Relaxed surfaces of PtSi64 (R-3m)

Miller indices refer to the conventional cell with roughly a = 15.5 Å, c = 19.0 Å. A slab's termination, or an adsorbate's site, needn't be the most stable one. Unless it was free, the lattice is the bulk crystal's, which may come from another functional.

A (22-43) slab (4 Pt and 256 Si atoms), relaxed in r2SCAN with the first 99 atoms held:
260
Lattice="15.4505 0 0 -7.7311 25.6307 0 0 0 26.3492" pbc="T T F"
Si 6.685 0.78 10.606
Si -6.715 22.513 10.846
Si 2.842 3.188 10.907
Si 10.567 3.187 10.904
Si 14.454 3.2 10.932
Si 0.964 9.619 10.95
Si 4.805 9.611 10.916
Si 8.686 9.622 10.94
Si 12.525 9.605 10.926
Si -1.022 16.004 10.904
Si 2.87 16.013 10.921
Si 6.703 16.001 10.905
Si 10.595 16.009 10.923
Si -2.894 22.436 10.937
Si 0.937 22.416 10.924
Si 4.789 22.451 10.924
Si 6.691 3.254 11.047
Si 12.505 3.772 12.145
Si -0.993 10.183 12.148
Si 8.638 16.534 12.135
Si 0.913 16.613 12.097
Si 0.934 3.783 12.167
Si 4.734 3.785 12.172
Si 8.67 3.798 12.2
Si 2.896 10.192 12.173
Si 6.735 10.193 12.152
Si 10.616 10.205 12.175
Si -2.936 16.601 12.157
Si 4.79 16.588 12.164
Si -4.825 23.029 12.151
Si -0.972 23.007 12.178
Si 2.859 23.01 12.154
Si 6.68 23.129 12.153
Pt 7.708 20.967 12.373
Si -0.974 12.505 12.547
Si 0.961 6.11 12.595
Si 4.8 6.11 12.573
Si 8.689 6.12 12.599
Si 12.531 6.098 12.572
Si 2.962 12.518 12.574
Si 6.762 12.52 12.579
Si 10.642 12.531 12.602
Si 8.736 18.804 12.594
Si -2.894 18.924 12.593
Si 0.937 18.926 12.569
Si 4.789 18.904 12.596
Si -4.825 25.345 12.583
Si -0.948 25.32 12.65
Si 2.9 25.332 12.589
Si 6.777 25.4 12.612
Si 1.005 13.048 13.7
Si 0.993 0.302 13.841
Si 4.826 0.289 13.825
Si 8.718 0.298 13.843
Si 12.551 0.294 13.823
Si -0.99 6.681 13.807
Si 2.891 6.692 13.831
Si 6.732 6.684 13.797
Si 10.622 6.698 13.82
Si -2.871 13.115 13.842
Si 4.854 13.114 13.84
Si 8.693 13.102 13.814
Si -4.825 19.482 13.822
Si -0.972 19.517 13.822
Si 2.859 19.497 13.809
Si 6.68 19.42 13.901
Si 1.01 15.522 14.141
Si 0.961 2.631 14.234
Si 4.8 2.614 14.221
Si 8.689 2.628 14.245
Si 12.531 2.62 14.211
Si -1.022 9.011 14.2
Si 2.87 9.018 14.218
Si 6.703 9.014 14.199
Si 10.595 9.023 14.216
Si 4.831 15.446 14.232
Si 8.662 15.426 14.219
Si -2.936 15.461 14.219
Si -4.89 21.827 14.199
Si -1.003 21.84 14.227
Si 2.836 21.828 14.202
Si 6.685 21.894 14.342
Si 6.732 3.192 15.442
Si 14.461 3.202 15.446
Si 0.913 9.543 15.429
Si 8.638 9.623 15.392
Si 2.901 16.039 15.445
Si 10.584 16.019 15.449
Si -1.046 16.138 15.448
Si -2.952 22.412 15.44
Si 2.891 3.214 15.47
Si 10.622 3.202 15.468
Si 4.79 9.611 15.452
Si 12.515 9.597 15.459
Si 6.753 16.016 15.472
Si 0.928 22.423 15.462
Si 4.728 22.425 15.467
Si 8.664 22.438 15.494
Pt -0.018 13.976 15.668
Si 5.971 7.616 6.901
Si 5.466 1.443 7.033
Si 8.009 1.474 7.075
Si 11.374 7.781 7.242
Si -3.594 14.206 7.234
Si 0.175 1.482 7.282
Si 4.092 14.202 7.284
Si -4.141 20.634 7.252
Si 5.959 20.642 7.261
Si 12.5 3.971 7.423
Si -0.97 10.375 7.392
Si 0.992 16.666 7.444
Si 2.947 10.205 7.54
Si 8.721 16.65 7.484
Si -1.015 23.105 7.499
Si 2.843 23.17 7.472
Si 6.663 5.253 7.638
Si 4.888 3.659 7.727
Si 3.712 8.089 7.685
Si 13.358 1.904 7.85
Si 8.539 3.72 7.76
Si -1.835 8.306 7.829
Si 9.585 14.578 7.824
Si -1.867 21.036 7.821
Si 3.706 21.101 7.826
Si 1.828 14.585 7.857
Si 0.805 3.497 8.081
Si 6.714 9.473 8.06
Si 10.784 9.798 8.063
Si -3.02 16.232 8.088
Si 4.726 16.224 8.083
Si 6.605 22.647 8.068
Si -4.745 22.662 8.068
Si -6.803 23.567 8.75
Si 2.882 4.311 8.817
Si 10.592 4.325 8.817
Si 0.956 10.617 8.804
Si 8.701 10.59 8.787
Si 4.839 10.695 8.831
Si -0.94 17.063 8.793
Si 6.788 17.07 8.802
Si 2.811 17.249 8.848
Si 0.912 23.519 8.826
Si 4.702 23.683 8.833
Pt 6.718 2.727 8.869
Si -1.131 4.469 8.863
Si -2.78 10.846 8.86
Si -4.924 17.262 8.876
Si -2.846 23.708 8.856
Si 0.895 0.281 9.208
Si 8.55 0.277 9.19
Si 4.843 0.407 9.193
Si 10.649 6.66 9.228
Si 8.67 12.971 9.242
Si 4.823 13.053 9.231
Si -1.001 19.41 9.247
Si 6.677 19.427 9.174
Si 12.497 0.336 9.336
Si 2.843 6.622 9.258
Si -1 6.754 9.341
Si 6.697 7.014 9.275
Si 0.964 12.958 9.276
Si -2.945 13.151 9.263
Si 2.897 19.535 9.339
Si -4.764 19.559 9.278
Si 8.665 20.064 10.324
Si 2.869 0.872 10.438
Si 10.495 0.876 10.476
Si 14.476 0.866 10.546
Si 0.957 7.301 10.535
Si 8.736 7.3 10.492
Si 2.906 13.647 10.518
Si 10.603 13.648 10.546
Si -0.979 13.682 10.464
Si 6.742 13.664 10.471
Si 0.918 20.1 10.491
Si 4.751 7.28 10.551
Si 12.495 7.278 10.569
Si -2.884 20.092 10.568
Si 4.867 20.09 10.572
Si -1.019 5.533 15.837
Si 6.713 5.517 15.85
Si 8.645 11.935 15.817
Si 2.886 18.368 15.848
Si 2.904 5.515 15.876
Si 10.642 5.525 15.887
Si 1.031 11.825 15.896
Si -2.953 11.913 15.923
Si 4.87 11.916 15.906
Si -4.831 18.351 15.856
Si -6.72 24.758 15.919
Si -2.918 24.763 15.851
Si 0.965 24.756 15.944
Si 4.767 24.777 15.856
Si 6.822 18.317 15.967
Si -0.932 18.409 15.971
Si 8.674 5.984 17.077
Si 0.948 6.051 17.059
Si 4.798 6.113 17.139
Si 12.563 6.19 17.137
Si 2.924 12.429 17.114
Si 10.529 12.424 17.113
Si 6.785 12.541 17.149
Si -2.941 18.868 17.143
Si 4.835 18.895 17.087
Si -1.013 25.29 17.139
Si 6.746 25.325 17.063
Si 1.034 18.97 17.204
Si 8.731 19.058 17.164
Si 2.902 25.413 17.183
Si -4.802 25.466 17.158
Si -1.143 12.596 17.321
Si 8.595 8.341 17.428
Si 6.755 2.003 17.542
Si 14.537 1.982 17.533
Si 0.825 8.324 17.526
Si 4.876 8.476 17.524
Si 10.514 14.747 17.487
Si 2.963 14.752 17.501
Si -3.009 21.184 17.513
Si 10.563 2.149 17.578
Si 2.839 2.187 17.599
Si 12.626 8.536 17.563
Si 6.785 14.918 17.582
Si 4.884 21.181 17.558
Si 0.942 21.33 17.565
Si 8.715 21.405 17.611
Si -0.982 14.979 17.727
Si -3.063 15.861 18.238
Si 12.618 2.988 18.314
Si 4.878 3.111 18.348
Si 8.592 3.222 18.332
Si 2.8 9.285 18.261
Si 10.521 9.31 18.263
Si -1.104 22.225 18.289
Si 2.976 22.203 18.326
Si 0.02 10.978 18.419
Si 1.097 15.808 18.378
Si 0.062 4.522 18.558
Si 7.617 10.87 18.616
Si 3.992 17.316 18.567
Si 9.579 17.404 18.568
Si -3.946 23.832 18.579
Si 5.89 23.777 18.56
Si 4.813 15.225 18.909
Si 8.726 15.323 18.914
Si 6.738 21.702 18.924
Si -4.795 21.759 18.942
Si 0.908 2.449 19
Si 6.76 8.745 18.98
Si -0.933 8.958 18.96
Si 13.254 5.008 19.088
Si 2.264 11.323 19.106
Si 9.886 11.314 19.126
Si 3.626 24.217 19.101
Si -3.607 17.845 19.203
Si 1.75 17.817 19.162
Si -1.669 24.232 19.177
Si 5.105 5.163 19.31
Si 8.536 5.265 19.361
Pt 6.765 6.56 19.902

A (10-10) slab (3 Pt and 192 Si atoms), relaxed in r2SCAN with the first 81 atoms held:
195
Lattice="15.4564 0 0 0 18.9194 0 0 0 27.6056" pbc="T T F"
Si 1.929 6.685 11.505
Si 13.527 6.685 11.505
Si 1.942 9.043 11.501
Si 13.515 9.043 11.501
Si 5.767 9.08 11.52
Si 9.689 9.08 11.52
Si 1.93 16.183 11.494
Si 5.805 16.175 11.498
Si 9.651 16.175 11.498
Si 13.526 16.183 11.494
Si 1.933 18.54 11.507
Si 5.806 18.54 11.498
Si 9.651 18.54 11.498
Si 13.524 18.54 11.507
Si 5.678 6.728 11.572
Si 9.778 6.728 11.572
Si 0 13.035 12.483
Si 3.862 3.497 12.62
Si 11.594 3.497 12.62
Si 0 3.562 12.63
Si 3.82 5.85 12.645
Si 11.636 5.85 12.645
Si 0 5.927 12.63
Si 7.728 12.992 12.608
Si 3.908 13.07 12.594
Si 11.548 13.07 12.594
Si 0 15.387 12.586
Si 3.866 15.423 12.618
Si 7.728 15.357 12.608
Si 11.591 15.423 12.618
Si 7.728 3.533 12.652
Si 7.728 5.884 12.755
Si 1.922 0.38 13.74
Si 5.796 0.379 13.731
Si 9.661 0.379 13.731
Si 13.534 0.38 13.74
Si 1.923 2.744 13.74
Si 5.798 2.737 13.745
Si 9.658 2.737 13.745
Si 13.534 2.744 13.74
Si 1.961 9.839 13.718
Si 13.496 9.839 13.718
Si 5.787 9.876 13.738
Si 9.67 9.876 13.738
Si 2.05 12.191 13.667
Si 5.799 12.234 13.734
Si 9.657 12.234 13.734
Si 13.406 12.191 13.667
Si 3.872 9.043 14.843
Si 11.585 9.043 14.843
Si 7.728 16.11 14.848
Si 3.862 18.54 14.848
Si 7.728 18.463 14.799
Si 11.595 18.54 14.848
Si 0 6.744 14.85
Si 3.862 6.685 14.852
Si 11.595 6.685 14.852
Si 7.728 6.763 14.901
Si 0 9.118 14.85
Si 7.728 9.116 14.852
Pt 0 12.613 14.85
Si 0 16.108 14.85
Si 3.872 16.183 14.857
Si 11.585 16.183 14.857
Si 0 18.482 14.85
Si 1.923 3.562 15.96
Si 5.798 3.57 15.956
Si 9.658 3.57 15.956
Si 13.534 3.562 15.96
Si 1.922 5.927 15.96
Si 5.796 5.928 15.969
Si 9.661 5.928 15.969
Si 13.534 5.927 15.96
Si 2.05 13.035 16.034
Si 5.799 12.992 15.967
Si 9.657 12.992 15.967
Si 13.406 13.035 16.034
Si 5.787 15.35 15.963
Si 9.67 15.35 15.963
Si 1.961 15.387 15.982
Si 13.496 15.387 15.982
Si 1.951 1.396 7.394
Si 7.701 6.579 7.718
Si 0.004 6.607 8.024
Si 11.521 16.07 8.026
Si 3.775 16.294 8.012
Si 3.157 9.014 8.298
Si 10.855 8.954 8.292
Si 0.117 16.347 8.348
Si 8.422 18.527 8.268
Si 3.158 18.54 8.414
Si 0.679 18.589 8.398
Si 7.885 16.379 8.748
Si 10.695 18.057 8.738
Si 9.473 5.423 8.807
Si 3.689 6.863 8.76
Si 8.569 8.472 8.773
Si 0.887 8.574 8.755
Si 9.579 3.126 8.894
Si 2.009 12.964 8.943
Si 5.77 5.883 8.997
Si 11.281 6.823 8.988
Si 9.711 12.82 8.973
Si 1.901 3.209 9.152
Si 1.799 5.615 9.199
Si 13.486 6.003 9.237
Si 2.006 15.317 9.245
Si 5.73 15.541 9.195
Si 13.52 15.538 9.206
Si 9.751 15.131 9.28
Si 5.77 3.651 9.564
Si 13.448 3.741 9.728
Si 5.834 13.248 9.722
Si 13.586 13.241 9.731
Si 11.42 2.788 10.333
Pt 7.783 6.433 10.292
Si 7.871 12.245 10.339
Si 0.187 12.255 10.251
Si 3.793 12.289 10.325
Si 7.731 0.423 10.392
Si 11.616 0.45 10.404
Si 3.82 2.734 10.412
Si 15.435 2.749 10.42
Si 7.782 2.783 10.383
Si 3.845 9.914 10.392
Si 7.7 9.873 10.426
Si 11.582 9.878 10.379
Si 15.437 9.902 10.417
Si 11.551 12.248 10.354
Si 3.884 0.413 10.467
Si 15.433 0.426 10.483
Si 7.708 0.363 16.972
Si 15.446 0.381 17.042
Si 7.725 2.723 16.99
Si 3.863 2.772 17.043
Si 3.844 0.424 17.095
Si 11.554 0.437 17.083
Si 0.009 2.765 17.074
Si 11.588 2.786 17.085
Si 3.828 9.794 17.117
Si 11.557 9.793 17.117
Si 15.443 9.825 17.087
Si 7.712 9.872 17.06
Si 3.923 12.139 17.061
Si 11.551 12.138 17.076
Si 7.741 12.264 17.151
Si 0.051 12.21 17.293
Si 2.09 6.671 18.223
Si 9.786 6.686 18.24
Si 1.876 9.022 18.23
Si 5.781 8.996 18.18
Si 9.591 9.042 18.216
Si 13.492 8.984 18.193
Si 1.817 16.178 18.23
Si 5.87 16.19 18.216
Si 9.541 16.205 18.198
Si 13.602 16.168 18.247
Si 1.903 18.538 18.193
Si 13.471 18.513 18.158
Si 5.798 18.571 18.165
Si 9.595 18.57 18.166
Si 5.647 6.641 18.261
Si 13.37 6.636 18.26
Si 0.008 5.848 18.803
Si 7.731 5.784 18.759
Si 3.84 15.206 18.821
Si 11.547 15.216 18.829
Si 7.79 3.532 19.235
Si 11.554 3.48 19.338
Si 3.838 3.597 19.277
Si 3.859 12.916 19.303
Si 11.579 12.923 19.328
Si 15.36 3.619 19.351
Si 7.561 13.312 19.371
Si 15.273 13.362 19.441
Si 11.553 5.872 19.585
Si 7.713 15.633 19.57
Si 15.439 15.663 19.631
Si 3.846 5.958 19.674
Si 1.848 2.488 19.839
Si 5.815 2.46 19.797
Si 6.667 10.347 19.841
Si 14.409 10.329 19.842
Si 1.699 12.076 19.78
Si 9.44 12.07 19.843
Si 14.396 0.867 19.862
Pt 8.976 0.344 20.29
Si 6.658 0.367 20.301
Si 1.235 9.922 20.334
Si 8.945 9.914 20.329
Si 1.216 0.37 20.35
Si 9.603 2.528 20.384
Si 13.502 2.834 20.547
Si 5.79 12.312 20.572
Si 13.512 12.291 20.563

A (0001) slab (2 Pt and 128 Si atoms), relaxed in r2SCAN with the first 65 atoms held:
130
Lattice="15.4564 0 0 7.7282 13.3856 0 0 0 24.553" pbc="T T F"
Si 3.872 0.007 10.304
Si 11.585 0.007 10.304
Si 1.942 3.35 10.304
Si 5.767 3.33 10.341
Si 9.689 3.33 10.341
Si 13.515 3.35 10.304
Si 7.728 6.726 10.341
Si 15.456 6.704 10.311
Si 5.798 10.029 10.304
Si 9.658 10.029 10.304
Si 13.534 10.034 10.311
Si 17.379 10.034 10.311
Si 0 0 10.378
Si 11.594 6.694 10.377
Si 19.319 6.694 10.377
Si 15.456 13.384 10.377
Si 1.961 1.132 11.099
Si 5.787 1.112 11.137
Si 9.67 1.112 11.137
Si 13.496 1.132 11.099
Si 3.857 4.455 11.137
Si 7.728 4.462 11.062
Si 11.6 4.455 11.137
Si 15.456 4.464 11.063
Si 5.798 7.818 11.137
Si 9.658 7.818 11.137
Si 13.534 7.814 11.129
Si 17.379 7.814 11.129
Si 7.728 11.122 11.099
Si 15.456 11.144 11.129
Si 11.594 11.154 11.063
Si 19.319 11.154 11.063
Si 7.728 4.462 13.436
Si 15.456 4.513 13.416
Si 11.636 11.129 13.416
Si 19.276 11.129 13.416
Si 5.799 1.117 13.494
Si 9.657 1.117 13.494
Si 2.05 1.184 13.451
Si 13.406 1.184 13.451
Si 3.867 4.464 13.494
Si 11.59 4.464 13.494
Si 5.796 7.805 13.494
Si 9.661 7.805 13.494
Si 13.534 7.814 13.494
Si 17.379 7.814 13.494
Si 7.728 11.018 13.451
Si 15.456 11.143 13.494
Pt 0 0 13.873
Si 7.728 2.242 14.253
Si 3.908 2.256 14.33
Si 11.548 2.256 14.33
Si 15.456 2.367 14.295
Si 5.806 5.572 14.253
Si 9.651 5.572 14.253
Si 13.524 5.581 14.252
Si 17.389 5.581 14.252
Si 7.728 8.873 14.33
Si 11.595 8.922 14.252
Si 15.456 8.924 14.31
Si 19.318 8.922 14.252
Si 9.778 12.202 14.295
Si 21.135 12.202 14.295
Si 13.527 12.269 14.252
Si 17.385 12.269 14.252
Si 3.883 2.242 6.765
Si 11.574 2.242 6.765
Pt 7.728 4.462 6.823
Si 7.728 8.902 6.765
Si 15.456 8.924 6.802
Si 7.728 2.233 7.414
Si 5.798 5.577 7.414
Si 9.659 5.577 7.414
Si 13.568 5.551 7.517
Si 17.345 5.551 7.517
Si 11.591 8.975 7.517
Si 19.322 8.975 7.517
Si 13.479 12.245 7.517
Si 17.433 12.245 7.517
Si 15.456 2.278 7.654
Si 9.701 12.247 7.654
Si 21.212 12.247 7.654
Si 3.877 0.157 7.911
Si 11.58 0.157 7.911
Si 2.074 3.279 7.911
Si 13.382 3.279 7.911
Si 11.622 6.71 7.943
Si 19.291 6.71 7.943
Si 15.456 6.833 7.935
Si 5.926 9.95 7.911
Si 9.531 9.95 7.911
Si 13.646 9.969 7.935
Si 17.267 9.969 7.935
Si 15.456 13.352 7.943
Si 0 0 7.969
Si 5.638 3.255 8.006
Si 9.818 3.255 8.006
Si 7.728 6.875 8.006
Si 0 0 16.419
Si 13.643 5.665 16.648
Si 17.269 5.665 16.648
Si 11.728 8.983 16.648
Si 19.185 8.983 16.648
Si 13.541 12.123 16.648
Si 17.372 12.123 16.648
Si 3.994 2.306 16.685
Si 11.462 2.306 16.685
Si 15.456 2.319 16.69
Si 7.728 2.355 16.655
Si 5.904 5.515 16.655
Si 9.553 5.515 16.655
Si 7.728 8.773 16.685
Si 15.456 8.924 16.676
Si 9.736 12.226 16.69
Si 21.177 12.226 16.69
Si 7.728 0.039 16.812
Si 3.898 6.673 16.812
Si 11.559 6.673 16.812
Si 3.935 0.026 17.095
Si 11.522 0.026 17.095
Si 1.99 3.394 17.095
Si 13.466 3.394 17.095
Si 5.784 9.965 17.095
Si 9.673 9.965 17.095
Si 5.844 3.374 17.653
Si 9.613 3.374 17.653
Si 7.728 6.638 17.653
Si 15.456 6.776 17.675
Si 13.596 9.998 17.675
Si 17.317 9.998 17.675

A (22-43) slab (4 Pt and 256 Si atoms), relaxed in r2SCAN with the first 98 atoms held:
260
Lattice="15.4505 0 0 -7.7311 25.6307 0 0 0 27.3021" pbc="T T F"
Si 4.78 10.763 12.048
Si 0.913 23.524 12.038
Si -6.813 23.604 12
Si -0.966 4.367 12.08
Si 2.865 4.37 12.057
Si 10.632 4.389 12.053
Si 6.685 4.489 12.056
Si -2.991 10.775 12.075
Si 0.945 10.788 12.102
Si 8.659 10.773 12.07
Si -4.829 17.183 12.076
Si -0.99 17.184 12.054
Si 2.891 17.195 12.078
Si 6.732 17.174 12.05
Si -2.936 23.579 12.067
Si 4.79 23.592 12.06
Pt 7.714 2.327 12.276
Si 6.751 19.496 12.45
Si 8.742 0.164 12.497
Si 0.942 0.286 12.472
Si 4.795 0.264 12.499
Si 12.562 0.284 12.496
Si 2.906 6.692 12.492
Si 10.631 6.705 12.486
Si 6.783 6.76 12.515
Si -2.926 13.101 12.476
Si 0.964 13.11 12.502
Si 4.805 13.089 12.474
Si 8.686 13.1 12.498
Si -4.764 19.509 12.477
Si -0.963 19.511 12.482
Si 2.916 19.521 12.505
Si -0.942 6.68 12.552
Si 8.73 20.039 13.603
Si 10.632 0.842 13.725
Si 2.865 0.857 13.712
Si 14.485 0.877 13.725
Si 0.993 7.289 13.746
Si 4.826 7.285 13.726
Si 8.718 7.292 13.744
Si 12.551 7.28 13.728
Si -0.993 13.675 13.7
Si 2.896 13.689 13.723
Si 6.735 13.671 13.71
Si 10.616 13.682 13.734
Si -2.871 20.105 13.743
Si 0.968 20.093 13.717
Si 4.855 20.106 13.745
Si 6.685 0.78 13.804
Si -6.715 22.513 14.043
Si 2.842 3.188 14.104
Si 10.567 3.187 14.102
Si 14.454 3.2 14.13
Si 0.964 9.619 14.148
Si 4.805 9.611 14.114
Si 8.686 9.622 14.137
Si 12.525 9.605 14.124
Si -1.022 16.004 14.102
Si 2.87 16.013 14.119
Si 6.703 16.001 14.103
Si 10.595 16.009 14.121
Si -2.894 22.436 14.135
Si 0.937 22.416 14.122
Si 4.789 22.451 14.122
Si 6.691 3.254 14.245
Si 12.505 3.772 15.343
Si -0.993 10.183 15.345
Si 6.735 10.193 15.349
Si 8.638 16.534 15.332
Si 0.913 16.613 15.295
Si -4.825 23.029 15.348
Si 0.934 3.783 15.365
Si 4.734 3.785 15.37
Si 8.67 3.798 15.397
Si 2.896 10.192 15.371
Si 10.616 10.205 15.373
Si -2.936 16.601 15.355
Si 4.79 16.588 15.362
Si -0.972 23.007 15.375
Si 2.859 23.01 15.352
Si 6.68 23.129 15.351
Pt 7.708 20.967 15.571
Si -0.974 12.505 15.745
Si 0.961 6.11 15.793
Si 4.8 6.11 15.771
Si 8.689 6.12 15.797
Si 12.531 6.098 15.769
Si 2.962 12.518 15.772
Si 6.762 12.52 15.777
Si 10.642 12.531 15.799
Si 8.736 18.804 15.791
Si -2.894 18.924 15.79
Si 0.937 18.926 15.767
Si 4.789 18.904 15.794
Si -4.825 25.345 15.78
Si -0.948 25.32 15.847
Si 2.9 25.332 15.787
Si 6.777 25.4 15.81
Si -1.94 8.362 7.127
Si 4.121 21.219 7.144
Si 5.961 2.006 7.165
Si 11.32 2.035 7.162
Pt 0.365 8.398 7.225
Si 7.925 8.449 7.162
Si -1.658 14.795 7.184
Si 3.626 14.793 7.216
Si -3.638 21.223 7.151
Si 6.734 17.383 7.305
Si -0.983 4.508 7.418
Si 2.858 4.567 7.355
Si 4.791 10.944 7.354
Si -4.817 17.262 7.394
Si -6.748 23.684 7.352
Si 0.982 23.681 7.355
Si 0.87 10.583 7.531
Si 13.589 2.442 7.743
Si 3.714 2.492 7.732
Si 5.66 8.886 7.74
Si -3.941 15.199 7.728
Si 5.881 15.312 7.741
Si 1.854 21.615 7.732
Si -5.902 21.605 7.756
Si 6.62 4.016 7.95
Si 10.729 4.067 7.971
Si -2.796 10.322 8.022
Si 8.543 10.457 7.983
Si -1.087 16.822 8.013
Si 3.009 16.821 7.975
Si -3.011 23.237 7.988
Si 4.699 23.247 7.989
Si 0.944 4.889 8.746
Si 8.659 4.932 8.658
Si 4.723 5.063 8.718
Si 2.858 11.234 8.715
Si 10.618 11.244 8.745
Si 6.622 11.481 8.739
Si 8.674 17.628 8.697
Si -0.94 24.063 8.712
Si 6.775 24.08 8.707
Si -4.921 24.278 8.738
Si 12.635 5.117 8.76
Si 0.97 17.67 8.763
Si -2.999 17.864 8.757
Si 4.914 17.852 8.756
Si 2.788 24.274 8.767
Si -0.912 11.376 8.875
Si 6.676 0.789 9.081
Si 8.624 7.275 9.113
Si 2.9 13.588 9.143
Si 14.448 0.801 9.165
Si 2.9 0.928 9.25
Si 10.689 0.94 9.182
Si 0.866 7.24 9.178
Si 4.799 7.338 9.237
Si 12.615 7.446 9.214
Si 10.622 13.6 9.164
Si -1.013 13.701 9.203
Si 6.741 13.757 9.238
Si 0.96 20.019 9.18
Si 8.679 19.97 9.174
Si -2.962 20.162 9.17
Si 4.771 20.154 9.167
Si 8.664 1.433 10.224
Si 0.92 1.478 10.405
Si 10.585 7.849 10.367
Si 2.817 7.867 10.405
Si 0.972 14.252 10.383
Si 8.709 14.279 10.426
Si -4.861 20.684 10.449
Si -0.994 20.666 10.384
Si 6.739 20.676 10.364
Si 4.875 1.472 10.481
Si 12.564 1.484 10.482
Si -0.949 7.863 10.543
Si 6.766 7.878 10.457
Si -2.915 14.261 10.453
Si 4.766 14.26 10.458
Si 2.886 20.667 10.466
Si 0.935 3.795 10.825
Si 4.811 3.845 10.8
Si 12.56 3.844 10.82
Si 8.731 3.878 10.751
Si 2.839 10.179 10.826
Si 6.743 10.229 10.813
Si -2.909 16.612 10.809
Si 4.783 16.606 10.814
Si 8.693 16.61 10.825
Si -4.852 23.032 10.804
Si -1.011 22.982 10.815
Si 2.868 23.015 10.812
Si 6.711 22.991 10.81
Si 10.555 10.148 10.853
Si -1.004 10.186 10.927
Si 0.963 16.568 10.874
Si 0.974 13.007 16.908
Si 4.839 0.249 17.022
Si 12.525 0.278 17.039
Si 6.738 6.781 17.025
Si 10.632 6.799 16.984
Si -2.873 13.125 17.034
Si -4.828 19.419 17.018
Si 2.834 19.408 17.028
Si 1.017 0.359 17.083
Si 8.71 0.412 17.063
Si 2.91 6.549 17.052
Si -1.013 6.634 17.06
Si 8.69 12.79 17.098
Si 4.815 13.132 17.079
Si -0.966 19.531 17.051
Si 6.58 19.577 17.221
Si 0.912 15.332 17.326
Si 4.817 2.534 17.448
Si 12.401 2.588 17.423
Si 2.928 8.848 17.362
Si -0.913 8.991 17.415
Si 10.814 9.134 17.444
Si 8.55 15.139 17.446
Si -2.898 15.478 17.412
Si -4.779 21.74 17.402
Si 2.785 21.73 17.389
Si 0.938 2.734 17.485
Si 8.833 2.765 17.532
Si 6.841 9.214 17.506
Si 4.902 15.497 17.458
Si -0.954 21.911 17.49
Si 6.734 21.963 17.627
Si 10.463 16.235 18.142
Si 4.654 22.842 18.14
Si 6.739 3.581 18.202
Si 14.312 3.637 18.19
Si 2.976 3.666 18.246
Si 1.079 9.901 18.162
Si 4.74 9.992 18.178
Si -2.66 10.256 18.208
Si 2.821 16.342 18.156
Si 7.747 17.941 18.298
Si -6.644 22.794 18.285
Si -0.076 17.887 18.529
Si -3.756 24.296 18.481
Si 1.85 24.398 18.462
Si 7.829 11.182 18.821
Si -0.999 15.8 18.793
Si 6.803 15.921 18.823
Si -2.93 22.205 18.819
Si 0.995 22.316 18.81
Si 10.696 3.199 18.937
Si 11.284 5.493 18.933
Si 6.132 5.612 18.978
Si 9.089 9.187 19.004
Si -5.472 18.281 18.992
Si -6.003 24.815 19.037
Si -1.69 5.64 19.123
Si 3.661 5.633 19.11
Si 1.639 11.869 19.065
Si 4.127 11.989 19.081
Pt -0.021 13.552 19.089
Si 2.2 18.329 19.077
Si 4.119 24.836 19.076
Si 9.286 6.755 19.192
Si -2.084 12.341 19.156
